Relaxed structures from a DFT study of CO adsorbed on bare Al(111)

They can include metastable forms and reference structures, such as a clean host or a free molecule. Learned potentials proposed many of the starting structures, and made any amorphous part.

The free adsorbate (CO), relaxed in r2SCAN+rVV10:
2
CO
C 0.563 0.014 0.01
O -0.563 -0.014 -0.01

A slab (Al64CO), relaxed in r2SCAN+rVV10 with the first 32 atoms held:
66
Lattice="11.281 0 0 -5.6405 9.7697 0 0 0 24" pbc="T T F"
Al 0 1.628 5
Al 2.82 1.628 5
Al 5.641 1.628 5
Al 8.461 1.628 5
Al -1.41 4.071 5
Al 1.41 4.071 5
Al 4.23 4.071 5
Al 7.051 4.071 5
Al -2.82 6.513 5
Al 0 6.513 5
Al 2.82 6.513 5
Al 5.641 6.513 5
Al -4.23 8.956 5
Al -1.41 8.956 5
Al 1.41 8.956 5
Al 4.23 8.956 5
Al 1.41 0.814 7.303
Al 4.23 0.814 7.303
Al 7.051 0.814 7.303
Al 9.871 0.814 7.303
Al 0 3.257 7.303
Al 2.82 3.257 7.303
Al 5.641 3.257 7.303
Al 8.461 3.257 7.303
Al -1.41 5.699 7.303
Al 1.41 5.699 7.303
Al 4.23 5.699 7.303
Al 7.051 5.699 7.303
Al -2.82 8.141 7.303
Al 0 8.141 7.303
Al 2.82 8.141 7.303
Al 5.641 8.141 7.303
Al 2.811 0.002 9.63
Al 11.275 0.006 9.616
Al -1.411 2.444 9.61
Al 4.213 2.449 9.612
Al 7.042 2.45 9.607
Al 1.402 2.452 9.62
Al -2.825 4.904 9.61
Al 0.005 4.901 9.625
Al 2.811 4.889 9.616
Al 5.629 4.895 9.607
Al -4.237 7.343 9.613
Al 1.397 7.314 9.616
Al 4.223 7.333 9.611
Al -0.027 9.764 9.616
Al 2.814 9.768 9.611
Al -1.395 7.352 9.723
Al -0.016 1.632 11.939
Al 2.793 1.645 11.95
Al 5.613 1.63 11.922
Al 8.446 1.624 11.924
Al -1.421 4.055 11.924
Al 4.213 4.08 11.931
Al 7.031 4.077 11.921
Al -2.87 6.511 11.933
Al 2.802 6.511 11.941
Al 5.617 6.524 11.942
Al -4.276 8.972 11.944
Al 1.412 8.961 11.894
Al 4.211 8.952 11.939
Al 1.404 4.073 11.955
Al 0.001 6.487 12.04
Al -1.471 8.984 12.045
C -0.873 7.666 13.621
O -0.868 7.646 14.798

A slab (Al64CO), relaxed in r2SCAN+rVV10 with the first 32 atoms held:
66
Lattice="11.281 0 0 -5.6405 9.7697 0 0 0 24" pbc="T T F"
Al 0 1.628 5
Al 2.82 1.628 5
Al 5.641 1.628 5
Al 8.461 1.628 5
Al -1.41 4.071 5
Al 1.41 4.071 5
Al 4.23 4.071 5
Al 7.051 4.071 5
Al -2.82 6.513 5
Al 0 6.513 5
Al 2.82 6.513 5
Al 5.641 6.513 5
Al -4.23 8.956 5
Al -1.41 8.956 5
Al 1.41 8.956 5
Al 4.23 8.956 5
Al 1.41 0.814 7.303
Al 4.23 0.814 7.303
Al 7.051 0.814 7.303
Al 9.871 0.814 7.303
Al 0 3.257 7.303
Al 2.82 3.257 7.303
Al 5.641 3.257 7.303
Al 8.461 3.257 7.303
Al -1.41 5.699 7.303
Al 1.41 5.699 7.303
Al 4.23 5.699 7.303
Al 7.051 5.699 7.303
Al -2.82 8.141 7.303
Al 0 8.141 7.303
Al 2.82 8.141 7.303
Al 5.641 8.141 7.303
Al 8.458 0 9.611
Al 11.272 0.002 9.615
Al -1.412 2.448 9.612
Al 1.401 2.446 9.61
Al 4.215 2.448 9.607
Al 7.04 2.446 9.607
Al -2.829 4.912 9.616
Al 0.004 4.903 9.616
Al 2.811 4.891 9.616
Al 5.625 4.897 9.612
Al 1.397 7.315 9.626
Al 4.217 7.33 9.62
Al 7.044 7.334 9.63
Al -2.837 9.768 9.613
Al -0.019 9.764 9.61
Al -1.425 7.302 9.723
Al -0.007 1.648 11.94
Al 2.799 1.643 11.941
Al 5.625 1.643 11.92
Al 8.456 1.644 11.924
Al -1.414 4.067 11.894
Al 1.402 4.088 11.941
Al 4.213 4.082 11.931
Al 7.035 4.094 11.922
Al 5.611 6.529 11.949
Al -4.268 8.987 11.943
Al -1.433 9 11.932
Al 1.418 8.973 11.925
Al 4.219 8.968 11.939
Al 0.022 6.526 12.04
Al 2.813 6.517 11.955
Al -2.877 6.553 12.046
C -1.455 6.703 13.621
O -1.421 6.713 14.799

A slab (Al64CO), relaxed in r2SCAN+rVV10 with the first 32 atoms held:
66
Lattice="11.281 0 0 -5.6405 9.7697 0 0 0 24" pbc="T T F"
Al 0 1.628 5
Al 2.82 1.628 5
Al 5.641 1.628 5
Al 8.461 1.628 5
Al -1.41 4.071 5
Al 1.41 4.071 5
Al 4.23 4.071 5
Al 7.051 4.071 5
Al -2.82 6.513 5
Al 0 6.513 5
Al 2.82 6.513 5
Al 5.641 6.513 5
Al -4.23 8.956 5
Al -1.41 8.956 5
Al 1.41 8.956 5
Al 4.23 8.956 5
Al 1.41 0.814 7.303
Al 4.23 0.814 7.303
Al 7.051 0.814 7.303
Al 9.871 0.814 7.303
Al 0 3.257 7.303
Al 2.82 3.257 7.303
Al 5.641 3.257 7.303
Al 8.461 3.257 7.303
Al -1.41 5.699 7.303
Al 1.41 5.699 7.303
Al 4.23 5.699 7.303
Al 7.051 5.699 7.303
Al -2.82 8.141 7.303
Al 0 8.141 7.303
Al 2.82 8.141 7.303
Al 5.641 8.141 7.303
Al 2.796 0.007 9.616
Al 5.637 0.002 9.614
Al 8.456 0.003 9.625
Al 11.264 0.006 9.616
Al 7.047 2.444 9.614
Al 9.864 2.448 9.62
Al 1.393 2.451 9.62
Al 4.214 2.452 9.615
Al -2.82 4.904 9.616
Al -0.008 4.889 9.629
Al 2.804 4.895 9.621
Al 5.623 4.902 9.616
Al -1.427 7.317 9.616
Al 1.402 7.33 9.62
Al 4.217 7.339 9.616
Al 7.045 7.33 9.618
Al 2.801 1.637 11.946
Al 5.628 1.635 11.922
Al 8.453 1.634 11.946
Al 4.213 4.083 11.946
Al 7.033 4.075 11.914
Al 5.619 6.528 11.94
Al -4.254 8.967 11.94
Al -1.423 8.969 11.914
Al 1.401 8.959 11.946
Al -0.014 1.635 11.952
Al -1.419 4.073 11.95
Al 1.396 4.078 11.956
Al -2.834 6.521 12.015
Al -0.007 6.519 11.95
Al 2.807 6.521 11.952
Al 4.215 8.964 11.957
C -2.777 6.49 14.021
O -2.751 6.476 15.163

A slab (Al64CO), relaxed in rev-vdW-DF2 with the first 32 atoms held:
66
Lattice="11.4311 0 0 -5.7155 9.8996 0 0 0 24.3192" pbc="T T F"
Al 0 1.65 5.066
Al 2.857 1.65 5.066
Al 5.716 1.65 5.066
Al 8.573 1.65 5.066
Al -1.429 4.125 5.066
Al 1.429 4.125 5.066
Al 4.286 4.125 5.066
Al 7.145 4.125 5.066
Al -2.857 6.6 5.066
Al 0 6.6 5.066
Al 2.857 6.6 5.066
Al 5.716 6.6 5.066
Al -4.286 9.075 5.066
Al -1.429 9.075 5.066
Al 1.429 9.075 5.066
Al 4.286 9.075 5.066
Al 1.429 0.825 7.4
Al 4.286 0.825 7.4
Al 7.145 0.825 7.4
Al 10.002 0.825 7.4
Al 0 3.3 7.4
Al 2.858 3.3 7.4
Al 5.716 3.3 7.4
Al 8.573 3.3 7.4
Al -1.429 5.775 7.4
Al 1.429 5.775 7.4
Al 4.286 5.775 7.4
Al 7.145 5.775 7.4
Al -2.857 8.249 7.4
Al 0 8.249 7.4
Al 2.858 8.249 7.4
Al 5.716 8.249 7.4
Al 1.432 2.472 9.747
Al 4.292 2.472 9.748
Al 2.862 4.948 9.747
Al -2.838 4.961 9.744
Al 5.717 4.956 9.748
Al -4.273 7.417 9.739
Al -1.429 7.403 9.744
Al 4.293 7.425 9.743
Al -5.713 9.894 9.743
Al -2.862 9.895 9.748
Al -1.415 2.47 9.75
Al 7.161 2.465 9.751
Al 0.014 4.942 9.761
Al 1.44 7.415 9.75
Al 0.017 9.89 9.751
Al 2.871 9.892 9.755
Al 0.026 1.633 12.114
Al 2.877 1.636 12.114
Al 5.741 1.635 12.108
Al 8.604 1.637 12.12
Al -1.4 4.107 12.127
Al 1.452 4.112 12.125
Al 4.309 4.115 12.114
Al 7.165 4.112 12.092
Al 0.03 6.583 12.127
Al 2.885 6.586 12.114
Al 5.738 6.595 12.107
Al -4.271 9.057 12.107
Al -1.408 9.064 12.092
Al 1.456 9.055 12.12
Al 4.311 9.061 12.123
Al -2.832 6.585 12.184
C -2.7 6.509 14.196
O -2.658 6.486 15.348

A slab (Al64CO), relaxed in vdW-DF2 with the first 32 atoms held:
66
Lattice="11.5698 0 0 -5.7849 10.0198 0 0 0 24.6144" pbc="T T F"
Al 0 1.67 5.128
Al 2.892 1.67 5.128
Al 5.785 1.67 5.128
Al 8.678 1.67 5.128
Al -1.446 4.175 5.128
Al 1.446 4.175 5.128
Al 4.338 4.175 5.128
Al 7.231 4.175 5.128
Al -2.892 6.68 5.128
Al 0 6.68 5.128
Al 2.892 6.68 5.128
Al 5.785 6.68 5.128
Al -4.338 9.185 5.128
Al -1.446 9.185 5.128
Al 1.446 9.185 5.128
Al 4.338 9.185 5.128
Al 1.446 0.835 7.49
Al 4.338 0.835 7.49
Al 7.231 0.835 7.49
Al 10.124 0.835 7.49
Al 0 3.34 7.49
Al 2.892 3.34 7.49
Al 5.785 3.34 7.49
Al 8.678 3.34 7.49
Al -1.446 5.845 7.49
Al 1.446 5.845 7.49
Al 4.338 5.845 7.49
Al 7.231 5.845 7.49
Al -2.892 8.349 7.49
Al 0 8.349 7.49
Al 2.892 8.349 7.49
Al 5.785 8.349 7.49
Al -1.423 2.494 9.865
Al 1.462 2.496 9.864
Al 4.357 2.494 9.874
Al 7.259 2.487 9.877
Al -2.863 5.02 9.858
Al 0.028 4.994 9.882
Al 2.908 5.001 9.864
Al 5.799 5.008 9.87
Al -4.31 7.498 9.852
Al -1.44 7.484 9.858
Al 1.467 7.5 9.866
Al 4.356 7.509 9.854
Al -5.771 10.007 9.854
Al -2.884 10.009 9.87
Al 0.029 10.005 9.877
Al 2.915 10.007 9.871
Al 0.047 1.636 12.257
Al 2.929 1.644 12.274
Al 5.829 1.645 12.289
Al 8.727 1.645 12.278
Al -1.396 4.142 12.281
Al 1.49 4.149 12.28
Al 4.379 4.156 12.274
Al 7.271 4.154 12.252
Al 0.054 6.653 12.281
Al 2.945 6.656 12.258
Al 5.837 6.665 12.255
Al -4.3 9.147 12.255
Al -1.408 9.161 12.252
Al 1.493 9.154 12.278
Al 4.385 9.158 12.264
Al -2.831 6.644 12.442
C -2.765 6.607 14.5
O -2.764 6.607 15.654

A slab (Al64CO), relaxed in RPBE with the first 32 atoms held:
66
Lattice="11.4942 0 0 -5.7471 9.9543 0 0 0 24.4536" pbc="T T F"
Al 0 1.659 5.095
Al 2.873 1.659 5.095
Al 5.748 1.659 5.095
Al 8.621 1.659 5.095
Al -1.437 4.148 5.095
Al 1.437 4.148 5.095
Al 4.31 4.148 5.095
Al 7.184 4.148 5.095
Al -2.873 6.636 5.095
Al 0 6.636 5.095
Al 2.873 6.636 5.095
Al 5.748 6.636 5.095
Al -4.31 9.125 5.095
Al -1.437 9.125 5.095
Al 1.437 9.125 5.095
Al 4.31 9.125 5.095
Al 1.437 0.829 7.441
Al 4.31 0.829 7.441
Al 7.184 0.829 7.441
Al 10.058 0.829 7.441
Al 0 3.319 7.441
Al 2.873 3.319 7.441
Al 5.748 3.319 7.441
Al 8.621 3.319 7.441
Al -1.437 5.807 7.441
Al 1.437 5.807 7.441
Al 4.31 5.807 7.441
Al 7.184 5.807 7.441
Al -2.873 8.295 7.441
Al 0 8.295 7.441
Al 2.873 8.295 7.441
Al 5.748 8.295 7.441
Al -1.428 2.486 9.793
Al 1.436 2.487 9.791
Al 4.313 2.487 9.794
Al 7.196 2.482 9.796
Al -2.858 4.992 9.797
Al 0.009 4.972 9.805
Al 2.874 4.978 9.791
Al 5.747 4.985 9.795
Al -1.442 7.445 9.797
Al -4.295 7.457 9.794
Al 1.443 7.46 9.793
Al 4.314 7.468 9.786
Al 0.012 9.947 9.796
Al 2.883 9.949 9.798
Al 5.748 9.95 9.786
Al -2.88 9.95 9.795
Al 7.196 4.137 12.143
Al -1.421 9.12 12.143
Al 0.017 1.646 12.157
Al 2.885 1.65 12.161
Al 5.764 1.649 12.156
Al 8.643 1.649 12.163
Al -1.416 4.133 12.169
Al 1.453 4.138 12.166
Al 4.324 4.142 12.161
Al 0.023 6.626 12.169
Al 2.894 6.628 12.157
Al 5.763 6.635 12.154
Al -4.301 9.112 12.154
Al 1.457 9.111 12.163
Al 4.328 9.115 12.164
Al -2.852 6.624 12.282
C -2.739 6.559 14.319
O -2.702 6.538 15.476

A slab (Al64), relaxed in RPBE with the first 32 atoms held:
64
Lattice="11.4942 0 0 -5.7471 9.9543 0 0 0 24.4536" pbc="T T F"
Al 0 1.659 5.095
Al 2.873 1.659 5.095
Al 5.748 1.659 5.095
Al 8.621 1.659 5.095
Al -1.437 4.148 5.095
Al 1.437 4.148 5.095
Al 4.31 4.148 5.095
Al 7.184 4.148 5.095
Al -2.873 6.636 5.095
Al 0 6.636 5.095
Al 2.873 6.636 5.095
Al 5.748 6.636 5.095
Al -4.31 9.125 5.095
Al -1.437 9.125 5.095
Al 1.437 9.125 5.095
Al 4.31 9.125 5.095
Al 1.437 0.829 7.441
Al 4.31 0.829 7.441
Al 7.184 0.829 7.441
Al 10.058 0.829 7.441
Al 0 3.319 7.441
Al 2.873 3.319 7.441
Al 5.748 3.319 7.441
Al 8.621 3.319 7.441
Al -1.437 5.807 7.441
Al 1.437 5.807 7.441
Al 4.31 5.807 7.441
Al 7.184 5.807 7.441
Al -2.873 8.295 7.441
Al 0 8.295 7.441
Al 2.873 8.295 7.441
Al 5.748 8.295 7.441
Al 2.859 0.008 9.805
Al 5.733 0.008 9.805
Al 8.607 0.008 9.805
Al 11.48 0.008 9.805
Al 1.422 2.496 9.805
Al 4.297 2.496 9.805
Al 7.17 2.496 9.805
Al 10.043 2.496 9.805
Al -0.014 4.986 9.805
Al 2.86 4.986 9.805
Al 5.733 4.986 9.805
Al 8.607 4.986 9.805
Al -1.451 7.474 9.805
Al 1.422 7.474 9.805
Al 4.297 7.474 9.805
Al 7.17 7.474 9.805
Al -0.02 1.67 12.18
Al 2.854 1.67 12.18
Al 5.728 1.67 12.18
Al 8.601 1.67 12.18
Al -1.456 4.159 12.18
Al 1.418 4.159 12.18
Al 4.291 4.159 12.18
Al 7.165 4.159 12.18
Al -2.893 6.647 12.18
Al -0.02 6.647 12.18
Al 2.855 6.647 12.18
Al 5.728 6.647 12.18
Al -4.33 9.136 12.18
Al -1.456 9.137 12.18
Al 1.417 9.137 12.18
Al 4.291 9.137 12.18

The free adsorbate (CO), relaxed in rev-vdW-DF2:
2
CO
C 0.566 0.014 0.01
O -0.566 -0.014 -0.01

The free adsorbate (CO), relaxed in vdW-DF2:
2
CO
C 0.567 0.014 0.01
O -0.567 -0.014 -0.01

The free adsorbate (CO), relaxed in RPBE:
2
CO
C 0.569 0.014 0.01
O -0.569 -0.014 -0.01
